Relaxed structures from a DFT study of these cases:
- an O vacancy with 2 N in place of 2 O beside it near the interface of amorphous HfO2 on amorphous In3GaZn2O8
- an O vacancy near the interface of amorphous HfO2 on amorphous In3GaZn2O8

They can include metastable forms and reference structures, such as a clean host or a free molecule. Learned potentials proposed many of the starting structures, and made any amorphous part.

A periodic cell (Ga10Hf40In30N2O157Zn20, charge -2), relaxed in r2SCAN:
259
Lattice="11 0 0 0 11 0 0 0 26.6804" pbc="T T T"
In 1.661 9.255 0.223
O 4.306 5.697 0.297
O 4.978 0.045 0.532
Ga 0.797 4.08 0.742
O 3.413 8.249 0.68
In 9.581 1.822 0.933
O 10.48 5.394 0.909
Zn 5.023 1.91 1.095
O 0.369 7.784 1.101
O 6.97 5.308 1.434
Zn 6.881 7.404 1.438
O 7.403 9.65 1.444
O 8.826 7.341 1.554
In 9.572 9.397 1.778
O 0.533 2.605 1.901
In 4.811 9.497 1.922
O 0.658 10.213 1.877
In 1.832 0.955 2.022
O 1.904 5.038 1.989
In 3.627 6.49 2.069
Zn 7.181 0.425 2.216
In 8.856 5.27 2.338
O 3.525 2.166 2.416
Ga 0.701 6.457 2.385
O 9.195 0.417 2.486
O 6.395 2.285 2.519
Zn 5.923 4.131 2.5
O 5.336 7.609 2.744
O 9.103 3.202 2.763
O 3.091 10.406 2.925
Zn 3.004 3.799 3.315
O 2.093 7.34 3.256
O 4.566 5.028 3.466
O 5.769 10.707 3.493
O 10.478 5.947 3.656
In 1.495 9.24 3.688
Zn 4.229 0.844 3.818
O 10.227 9.106 3.874
Zn 7.726 2.411 3.994
In 10.967 3.382 3.976
O 0.702 1.282 4.245
O 7.861 5.626 4.23
In 9.936 0.148 4.535
In 5.737 6.607 4.658
In 9.216 7.387 4.682
O 1.828 3.945 4.805
O 7.26 8.123 4.819
O 7.997 0.706 4.992
In 6.633 9.975 5.296
O 3.523 1.397 5.463
O 9.795 3.685 5.635
O 7.048 3.099 5.707
O 3.814 6.93 5.668
O 1.804 9.251 5.726
Ga 8.08 4.661 5.855
In 2.576 5.299 6.215
In 1.565 1.264 6.254
O 4.719 9.733 6.256
O 6.292 5.542 6.352
O 10.688 0.117 6.519
O 9.869 7.999 6.542
Ga 3.329 8.5 6.515
Zn 5.489 3.621 6.849
Ga 4.261 0.431 6.886
Zn 0.302 9.227 6.97
In 7.581 1.442 7.08
O 7.375 10.371 7.208
O 8.833 5.374 7.404
O 5.497 1.629 7.482
O 3.778 4.199 7.466
O 1.001 5.587 7.476
In 10.587 4.013 7.692
O 2.719 0.255 7.813
Ga 9.157 7.098 7.946
O 0.935 2.329 7.986
O 9.112 2.375 8.062
Zn 6.381 6.134 8.163
O 2.835 8.121 8.248
In 10.396 0.67 8.587
O 6.337 4.161 8.744
O 7.543 7.598 8.731
O 0.45 9.784 8.839
Zn 1.46 6.751 9.018
In 7.002 9.681 9.11
O 10.416 7.081 9.293
Zn 5.328 1.397 9.519
In 4.311 4.566 9.46
In 2.604 9.826 9.501
O 7.251 1.331 9.623
Zn 2.171 2.094 9.612
O 4.982 10.454 9.607
In 8.006 3.444 9.746
O 9.016 10.1 9.718
O 9.989 4.328 9.777
O 5.246 6.515 9.801
O 2.663 5.652 10.248
O 4.131 2.663 10.311
Ga 10.485 8.86 10.256
O 10.384 1.282 10.532
O 2.269 0.465 10.642
O 1.383 8.069 10.695
Ga 9.782 5.964 10.808
O 1.516 3.12 11.12
In 6.948 7.081 11.07
In 3.682 7.252 11.133
In 8.462 0.644 11.202
O 7.976 5.305 11.175
O 6.638 9.122 11.179
O 9.141 7.717 11.318
In 10.556 3.136 11.641
O 3.55 9.227 11.629
Ga 5.145 10.171 11.577
Zn 0.796 0.482 11.782
O 8.486 2.743 11.756
O 10.812 9.748 12.036
O 5.727 0.851 12.232
In 2.248 4.683 12.215
O 10.904 5.33 12.164
In 4.345 2.397 12.529
O 5.313 6.816 12.539
In 1.317 8.442 12.813
Zn 7.745 4.151 12.902
O 8.156 10.768 13.026
O 10.879 1.516 13.148
In 9.106 8.853 13.082
O 2.5 6.725 13.236
Ga 4.698 5.152 13.276
N 5.952 3.726 13.412
O 2.804 1.222 13.569
O 5.226 9.911 13.726
O 10.65 7.591 13.89
O 1.148 3.965 13.977
O 7.654 7.752 14.016
Zn 5.775 8.04 14.027
Hf 6.484 0.364 14.274
O 9.098 4.638 14.29
Hf 10.914 5.635 14.29
Zn 3.387 10.489 14.357
Zn 9.813 0.742 14.644
Hf 1.227 2.066 14.659
O 2.21 8.923 14.712
O 5.147 1.81 15.044
N 4.327 5.368 15.121
Hf 3.14 6.995 15.33
O 0.571 0.064 15.411
O 8.214 0.143 15.429
Zn 8.246 6.716 15.461
O 10.383 2.46 15.608
Hf 5.725 3.908 15.573
O 4.853 8.122 15.73
O 1.413 5.993 15.773
O 2.469 2.408 16.247
O 7.515 2.617 16.218
O 9.933 5.933 16.211
Hf 9.143 3.859 16.312
O 7.082 5.281 16.264
O 5.955 10.784 16.277
O 3.178 10.72 16.398
Hf 1.377 9.762 16.639
Hf 4.421 1.216 16.856
O 7.634 7.873 17.038
Hf 7.853 0.834 17.285
O 4.808 3.311 17.312
O 2.508 7.825 17.325
O 10.818 8.245 17.32
Hf 5.849 8.93 17.284
O 0.105 4.091 17.563
Hf 0.565 6.34 17.57
O 9.592 10.619 17.671
Hf 1.967 3.268 17.928
O 8.605 4.547 18.182
O 9.195 1.966 18.35
Hf 7.078 5.944 18.255
Hf 9.081 8.75 18.311
O 6.008 1.246 18.352
O 5.293 7.276 18.372
O 7.31 9.998 18.542
O 1.392 10.584 18.529
O 3.38 1.888 18.71
O 2.165 5.175 18.674
O 4.63 9.77 18.777
O 0.838 2.058 19.062
Hf 3.498 8.046 19.166
Hf 10.491 0.472 19.305
Hf 5.245 2.969 19.401
Hf 10.038 3.605 19.39
O 6.062 4.751 19.38
O 8.309 7.104 19.44
O 10.651 5.848 19.491
O 1.466 7.707 19.791
O 10.111 9.338 19.952
Hf 2.618 0.535 20.073
Hf 6.245 10.964 20.158
O 6.8 2.257 20.538
Hf 1.508 5.756 20.595
O 3.672 6.593 20.577
O 8.725 4.43 20.728
O 4.566 1.019 20.769
O 9.897 1.911 20.757
O 2.973 9.572 20.776
O 0.745 0.085 21.018
O 0.533 3.96 20.975
O 4.298 3.685 21.101
Hf 9.274 6.313 21.106
O 7.987 10.86 21.073
Hf 0.717 9.009 21.24
O 2.331 1.901 21.632
O 5.838 9.576 21.686
O 0.08 6.935 21.896
Hf 7.468 3.439 21.968
Hf 0.39 2.128 22.056
Hf 4.399 5.506 22.142
O 8.013 7.599 22.057
O 6.41 5.165 22.372
O 2.275 5.64 22.478
Hf 7.966 9.556 22.537
Hf 4.115 2.175 22.636
Hf 4.022 9.195 22.63
O 10.082 9.369 22.753
O 1.983 8.55 22.854
O 8.858 5.361 23.054
O 4.006 0.113 23.172
O 6.144 2.327 23.239
O 4.798 7.33 23.236
O 8.795 2.631 23.315
O 4.029 4.083 23.581
O 0.577 0.652 23.703
O 0.376 3.234 23.789
Hf 7.254 6.576 23.772
Hf 1.343 6.85 23.785
O 8.488 10.904 24.198
O 7.196 8.596 24.284
Hf 9.668 4.218 24.548
O 3.181 1.939 24.601
Hf 10.4 10.221 24.59
Hf 7.455 1.713 24.703
O 3.808 9.208 24.827
O 6.06 0.184 24.927
O 10.933 5.89 24.904
O 5.768 5.798 24.998
O 2.795 6.282 25.019
O 0.526 8.498 25.204
Hf 4.057 0.166 25.274
Hf 1.098 1.88 25.266
O 8.019 3.499 25.547
O 8.412 6.216 25.461
Hf 3.808 4.261 25.55
Hf 4.476 7.352 25.555
Hf 7.235 9.855 26.033
O 10.743 0.555 26.144
O 10.563 3.12 26.193
O 9.24 9.133 26.172
O 5.277 3.115 26.306
O 2.111 3.512 26.277
Zn 6.71 4.682 26.318
Hf 10.012 7.114 26.32
O 2.304 0.312 26.481
O 7.869 0.941 26.648
O 5.972 8.296 26.602

A periodic cell (Ga10Hf40In30N2O157Zn20, charge +4, net moment 2 μB), relaxed in HSE06:
259
Lattice="11 0 0 0 11 0 0 0 26.6804" pbc="T T T"
O 4.312 5.788 0.344
In 1.702 9.269 0.285
O 5.039 0.038 0.555
Ga 0.813 4.094 0.77
O 3.453 8.295 0.751
O 10.508 5.421 0.925
In 9.624 1.837 0.96
Zn 5.019 1.91 1.082
O 0.395 7.806 1.145
O 6.991 5.332 1.438
Zn 6.902 7.429 1.434
O 7.432 9.652 1.475
O 8.857 7.367 1.615
In 9.613 9.418 1.803
O 0.569 2.62 1.929
O 0.7 10.223 1.943
In 1.869 0.962 1.97
O 1.918 5.049 2.032
In 4.826 9.523 1.971
In 3.647 6.527 2.126
Zn 7.19 0.435 2.183
In 8.872 5.279 2.314
O 3.525 2.183 2.414
Zn 5.901 4.133 2.428
Ga 0.722 6.471 2.409
O 9.219 0.426 2.486
O 6.37 2.275 2.53
O 9.133 3.227 2.768
O 5.369 7.636 2.789
O 3.115 10.435 2.968
Zn 2.993 3.819 3.303
O 2.111 7.34 3.312
O 4.58 5.034 3.474
O 5.791 10.706 3.541
O 10.512 5.906 3.671
In 1.563 9.245 3.721
Zn 4.278 0.908 3.766
Zn 7.749 2.377 3.913
O 10.281 9.114 3.915
In 10.968 3.447 3.951
O 7.91 5.655 4.217
O 0.648 1.351 4.274
In 9.973 0.148 4.501
In 5.793 6.567 4.62
In 9.251 7.392 4.634
O 1.857 3.846 4.888
O 8.043 0.665 4.954
O 7.291 8.068 4.976
In 6.648 9.936 5.278
O 3.54 1.414 5.436
O 7.083 3.069 5.63
O 9.813 3.707 5.654
Ga 8.102 4.639 5.784
O 3.881 6.844 5.775
O 1.907 9.181 5.795
In 1.572 1.442 6.146
In 2.648 5.213 6.226
O 6.294 5.424 6.276
O 4.747 9.711 6.382
O 10.766 0.1 6.532
O 9.978 7.939 6.516
Ga 3.415 8.423 6.535
Zn 5.492 3.566 6.744
Ga 4.262 0.448 6.81
In 7.63 1.446 6.911
Zn 0.337 9.243 6.907
O 7.413 10.391 7.175
O 5.563 1.578 7.424
O 8.788 5.39 7.405
O 1.071 5.505 7.505
In 10.539 4.018 7.639
O 3.826 4.159 7.555
O 2.737 0.469 7.831
O 0.864 2.361 7.915
Ga 9.173 7.117 7.878
Zn 6.606 6.037 8.017
O 9.081 2.296 8.07
O 2.942 8.062 8.41
In 10.378 0.626 8.51
O 6.51 4.032 8.693
O 7.601 7.63 8.72
Zn 1.298 6.867 8.789
O 0.576 9.611 8.905
In 6.99 9.748 9.031
Zn 2.203 2.113 9.294
O 10.398 7.086 9.311
In 2.687 10.02 9.348
Zn 5.406 1.27 9.402
In 4.629 4.369 9.458
O 5.397 6.423 9.544
O 9.037 10.093 9.622
O 4.858 10.371 9.613
In 8.081 3.277 9.743
O 7.261 1.16 9.755
O 10.055 4.251 9.765
O 4.073 2.47 10.026
Ga 10.284 8.842 10.145
In 3.799 7.291 10.362
O 10.425 1.157 10.479
O 2.244 0.527 10.678
Ga 9.74 5.865 10.772
O 1.778 6.796 10.81
In 7.042 7.147 10.906
O 1.73 3.088 11.141
O 7.947 5.271 11.132
O 6.658 9.208 11.061
In 8.505 0.53 11.261
O 3.858 5.08 11.285
O 9.126 7.656 11.319
O 3.372 9.024 11.398
In 10.654 2.964 11.563
Ga 5.076 10.043 11.588
O 8.546 2.674 11.749
Zn 0.692 0.249 11.776
O 0.095 9.386 11.798
In 3.455 1.768 11.901
In 1.87 4.942 11.997
O 10.739 5.131 12.185
O 5.353 0.838 12.263
O 5.52 7.091 12.386
In 1.628 8.138 12.538
Zn 8.031 4.206 12.855
Ga 4.517 5.709 12.895
O 10.874 1.442 13.068
In 9.352 8.669 13.135
O 8.453 10.608 13.079
N 6.191 3.68 13.441
O 2.871 6.356 13.484
O 2.599 1.022 13.596
O 5.103 9.798 13.586
O 10.96 7.367 13.704
O 1.207 3.913 13.894
N 5.196 4.3 13.914
Zn 5.968 8.103 14.022
O 7.833 7.803 14.167
Hf 6.189 0.416 14.299
O 9.036 4.676 14.421
Hf 10.953 5.497 14.394
O 2.196 8.812 14.433
Zn 3.296 10.4 14.383
Zn 9.62 0.66 14.535
Hf 1.09 1.986 14.701
O 5.112 1.837 15.251
O 7.892 0.494 15.407
O 0.323 10.978 15.361
O 10.303 2.466 15.52
Hf 2.909 7.308 15.468
Zn 8.192 6.645 15.603
O 4.854 7.75 15.642
O 1.502 5.884 15.844
Hf 5.745 3.753 15.969
O 5.576 10.568 16.056
O 9.987 5.947 16.213
O 2.341 2.291 16.273
O 2.889 10.629 16.31
O 7.433 2.821 16.412
Hf 9.221 3.873 16.437
O 6.733 5.449 16.361
Hf 1.048 9.849 16.831
Hf 4.152 1.028 16.952
O 7.557 7.886 17.108
O 2.213 8.014 17.214
Hf 5.747 8.876 17.215
Hf 7.779 0.947 17.365
O 4.438 3.502 17.372
O 10.632 8.289 17.41
O 0.086 4.113 17.561
Hf 0.545 6.407 17.652
O 9.46 10.713 17.705
Hf 1.988 3.344 17.93
O 9.202 2.135 18.233
O 8.58 4.726 18.164
O 5.889 1.301 18.259
Hf 7.024 6.028 18.371
O 5.174 7.421 18.45
Hf 8.933 8.832 18.424
O 4.44 9.983 18.487
O 7.142 10.056 18.454
O 1.175 10.768 18.561
O 3.297 1.867 18.704
O 2.091 5.238 18.702
O 0.841 2.219 19.182
Hf 10.398 0.632 19.328
O 5.912 4.79 19.289
Hf 5.168 2.999 19.506
Hf 10.017 3.748 19.457
O 10.628 5.928 19.491
O 8.256 7.215 19.541
Hf 3.591 8.245 19.53
O 1.493 7.802 19.797
O 9.949 9.537 20.039
Hf 5.838 10.76 20.043
Hf 2.413 0.765 20.199
O 6.768 2.429 20.514
O 9.744 2.039 20.727
O 8.615 4.556 20.68
Hf 1.49 5.85 20.659
O 3.595 6.597 20.677
O 4.46 1.079 20.753
O 2.649 9.812 20.806
O 4.99 9.093 20.909
O 0.542 0.262 21.07
O 0.391 4.082 21.067
O 4.253 3.722 21.171
Hf 9.255 6.367 21.183
Hf 0.646 9.126 21.25
O 7.295 10.621 21.337
O 2.234 2.005 21.791
O 0.072 7.031 21.878
Hf 7.471 3.499 22.003
Hf 0.23 2.224 22.148
O 8.017 7.638 22.13
Hf 4.365 5.537 22.267
O 6.383 5.222 22.4
O 2.223 5.674 22.544
Hf 4.119 2.199 22.71
Hf 3.849 9.19 22.675
Hf 8.173 9.555 22.69
O 10.184 9.426 22.831
O 1.923 8.604 22.858
O 8.832 5.367 23.068
O 4.166 0.087 23.156
O 6.175 2.386 23.264
O 8.888 2.644 23.288
O 4.758 7.416 23.278
O 4.01 4.088 23.655
O 0.544 0.731 23.752
Hf 7.246 6.601 23.824
O 0.408 3.309 23.858
Hf 1.33 6.892 23.854
O 7.25 8.665 24.283
O 8.585 10.94 24.272
O 3.194 1.876 24.609
Hf 9.687 4.255 24.587
Hf 7.506 1.728 24.7
Hf 10.485 10.279 24.723
O 10.912 5.946 24.922
O 3.724 9.237 24.876
O 6.112 0.223 24.96
O 5.732 5.842 25.012
O 2.791 6.333 25.061
Hf 4.107 0.158 25.303
Hf 1.145 1.932 25.291
O 0.571 8.534 25.269
O 8.008 3.53 25.499
O 8.415 6.253 25.49
Hf 3.818 4.358 25.625
Hf 4.468 7.417 25.619
Hf 7.273 9.905 26.083
O 10.833 0.587 26.232
O 10.564 3.144 26.226
O 9.279 9.167 26.229
O 2.136 3.543 26.304
Zn 6.729 4.714 26.313
O 5.255 3.214 26.399
Hf 10.023 7.145 26.375
O 2.362 0.322 26.537
O 6.017 8.327 26.58
O 7.914 0.982 26.669

A periodic cell (Ga10Hf40In30N2O157Zn20, charge +3, net moment 1 μB), relaxed in HSE06:
259
Lattice="11 0 0 0 11 0 0 0 26.6804" pbc="T T T"
O 4.322 5.788 0.337
In 1.709 9.266 0.28
O 5.04 0.043 0.557
O 3.46 8.295 0.748
Ga 0.818 4.093 0.767
O 10.515 5.422 0.926
In 9.63 1.837 0.958
Zn 5.026 1.914 1.084
O 0.4 7.807 1.143
O 7.002 5.334 1.434
Zn 6.908 7.43 1.428
O 7.437 9.653 1.471
O 8.863 7.368 1.61
In 9.62 9.419 1.801
O 0.579 2.62 1.93
O 0.709 10.222 1.942
In 1.877 0.961 1.965
O 1.927 5.054 2.022
In 4.835 9.525 1.968
In 3.655 6.529 2.116
Zn 7.197 0.437 2.178
In 8.881 5.283 2.317
O 3.533 2.183 2.417
Zn 5.911 4.139 2.427
Ga 0.73 6.473 2.407
O 9.226 0.428 2.486
O 6.385 2.282 2.524
O 9.144 3.23 2.77
O 5.377 7.638 2.782
O 3.123 10.435 2.966
Zn 3.002 3.823 3.298
O 2.121 7.342 3.306
O 4.589 5.039 3.467
O 5.799 10.711 3.539
O 10.518 5.917 3.67
In 1.57 9.245 3.723
Zn 4.279 0.903 3.774
Zn 7.758 2.381 3.915
O 10.287 9.119 3.912
In 10.978 3.446 3.958
O 7.919 5.663 4.215
O 0.655 1.355 4.282
In 9.979 0.15 4.505
In 5.795 6.579 4.621
In 9.257 7.399 4.639
O 1.863 3.873 4.872
O 8.05 0.673 4.955
O 7.296 8.08 4.962
In 6.652 9.946 5.284
O 3.544 1.417 5.44
O 7.096 3.078 5.63
O 9.825 3.72 5.658
Ga 8.113 4.65 5.786
O 3.886 6.862 5.767
O 1.913 9.186 5.793
In 1.577 1.424 6.161
In 2.652 5.23 6.222
O 6.306 5.438 6.272
O 4.753 9.723 6.375
O 10.767 0.106 6.535
O 9.983 7.956 6.513
Ga 3.422 8.434 6.555
Zn 5.505 3.576 6.743
Ga 4.271 0.456 6.822
In 7.636 1.454 6.919
Zn 0.35 9.25 6.918
O 7.418 10.4 7.177
O 5.571 1.589 7.426
O 8.799 5.41 7.399
O 3.835 4.168 7.532
O 1.081 5.522 7.508
In 10.548 4.032 7.649
O 2.738 0.459 7.828
O 0.875 2.372 7.914
Ga 9.185 7.136 7.883
Zn 6.617 6.057 8.015
O 9.088 2.307 8.07
O 2.958 8.079 8.413
In 10.387 0.636 8.522
O 6.514 4.036 8.682
O 7.611 7.653 8.716
Zn 1.33 6.875 8.806
O 0.584 9.633 8.9
In 6.998 9.778 9.048
Zn 2.192 2.125 9.316
O 10.415 7.1 9.305
Zn 5.412 1.304 9.418
In 4.627 4.394 9.439
In 2.7 10.023 9.368
O 5.398 6.446 9.515
O 9.052 10.11 9.622
O 4.871 10.403 9.614
In 8.086 3.294 9.746
O 7.27 1.156 9.755
O 10.054 4.266 9.763
O 4.068 2.497 10.025
Ga 10.296 8.853 10.143
In 3.841 7.296 10.444
O 10.44 1.191 10.481
O 2.25 0.555 10.672
Ga 9.731 5.875 10.772
O 1.791 6.821 10.802
In 7.038 7.16 10.905
O 7.937 5.285 11.12
O 6.652 9.225 11.07
O 1.722 3.103 11.155
In 8.531 0.551 11.27
O 3.857 5.103 11.252
O 9.125 7.668 11.302
O 3.367 9.07 11.394
In 10.641 2.991 11.61
Ga 5.076 10.084 11.596
O 8.535 2.689 11.742
Zn 0.705 0.264 11.784
O 0.112 9.396 11.78
In 3.443 1.808 11.918
In 1.881 4.963 11.994
O 10.757 5.16 12.168
O 5.341 0.884 12.272
O 5.438 7.117 12.319
In 1.617 8.141 12.539
Zn 7.879 4.183 12.865
Ga 4.539 5.663 12.902
O 10.843 1.435 13.069
In 9.339 8.656 13.132
O 8.506 10.588 13.062
O 2.85 6.363 13.444
O 2.551 1.003 13.575
O 5.098 9.836 13.588
O 10.937 7.382 13.703
N 6.284 3.734 13.833
O 1.166 3.887 13.889
N 5.096 4.334 14.007
Zn 5.931 8.116 13.982
O 7.789 7.748 14.101
Hf 6.136 0.483 14.331
O 9.073 4.628 14.386
Hf 10.935 5.493 14.374
O 2.205 8.791 14.428
Zn 3.27 10.401 14.382
Zn 9.601 0.625 14.538
Hf 1.053 1.971 14.706
O 4.995 1.797 15.302
O 0.308 10.932 15.349
O 7.862 0.483 15.393
Hf 2.914 7.277 15.449
O 10.266 2.409 15.543
Zn 8.16 6.63 15.569
O 4.855 7.75 15.629
O 1.493 5.862 15.819
Hf 5.718 3.748 15.921
O 5.577 10.561 16.079
O 9.966 5.949 16.193
O 2.28 2.214 16.291
O 2.879 10.579 16.313
Hf 9.19 3.855 16.402
O 6.766 5.424 16.378
O 7.43 2.791 16.466
Hf 1.037 9.823 16.831
Hf 4.122 0.983 16.984
O 7.56 7.883 17.093
O 2.195 7.979 17.192
Hf 5.75 8.862 17.206
Hf 7.77 0.948 17.361
O 4.336 3.483 17.388
O 10.624 8.269 17.415
O 0.091 4.104 17.537
Hf 0.53 6.376 17.617
O 9.461 10.698 17.698
Hf 2.025 3.332 17.913
O 8.606 4.71 18.162
O 5.876 1.283 18.278
O 9.202 2.107 18.261
Hf 7.041 5.999 18.354
O 5.171 7.413 18.448
Hf 8.929 8.823 18.42
O 4.432 9.977 18.492
O 7.138 10.04 18.466
O 1.17 10.748 18.568
O 3.282 1.836 18.73
O 2.079 5.238 18.697
O 0.84 2.218 19.185
Hf 10.396 0.626 19.32
O 5.917 4.769 19.269
Hf 10.035 3.734 19.433
Hf 5.146 2.991 19.478
O 10.635 5.925 19.489
O 8.261 7.201 19.533
Hf 3.601 8.241 19.53
O 1.508 7.808 19.814
O 9.944 9.524 20.045
Hf 5.841 10.765 20.04
Hf 2.402 0.754 20.215
O 6.751 2.413 20.507
Hf 1.494 5.846 20.641
O 9.741 2.036 20.734
O 8.626 4.544 20.675
O 3.606 6.585 20.67
O 4.454 1.069 20.767
O 2.652 9.809 20.824
O 4.992 9.089 20.911
O 0.533 0.257 21.078
O 0.393 4.079 21.071
O 4.251 3.716 21.163
Hf 9.263 6.356 21.164
Hf 0.647 9.119 21.247
O 7.29 10.621 21.349
O 2.232 2.001 21.803
O 0.074 7.026 21.878
Hf 7.474 3.479 21.976
Hf 0.226 2.229 22.139
O 8.023 7.631 22.121
Hf 4.372 5.527 22.253
O 6.392 5.21 22.389
O 2.23 5.669 22.535
Hf 4.123 2.194 22.7
Hf 3.85 9.188 22.67
Hf 8.179 9.545 22.682
O 10.188 9.419 22.837
O 1.924 8.6 22.865
O 8.845 5.368 23.066
O 4.167 0.084 23.162
O 6.18 2.38 23.263
O 8.889 2.639 23.286
O 4.758 7.411 23.277
O 4.017 4.084 23.65
O 0.547 0.727 23.755
Hf 7.258 6.591 23.809
Hf 1.334 6.882 23.84
O 0.407 3.307 23.861
O 7.258 8.656 24.279
O 8.587 10.934 24.273
O 3.199 1.876 24.611
Hf 9.688 4.255 24.582
Hf 7.51 1.727 24.693
Hf 10.489 10.276 24.72
O 10.921 5.941 24.923
O 3.728 9.236 24.878
O 6.117 0.219 24.961
O 5.743 5.839 25.004
O 2.796 6.328 25.057
Hf 4.112 0.157 25.301
Hf 1.147 1.932 25.287
O 0.573 8.531 25.27
O 8.014 3.525 25.501
O 8.423 6.248 25.486
Hf 3.822 4.356 25.617
Hf 4.476 7.413 25.606
Hf 7.282 9.901 26.076
O 10.837 0.587 26.233
O 10.569 3.146 26.229
O 9.285 9.166 26.229
O 2.141 3.543 26.302
Zn 6.735 4.714 26.309
O 5.259 3.216 26.399
Hf 10.031 7.143 26.37
O 2.366 0.319 26.537
O 6.021 8.328 26.576
O 7.919 0.98 26.668
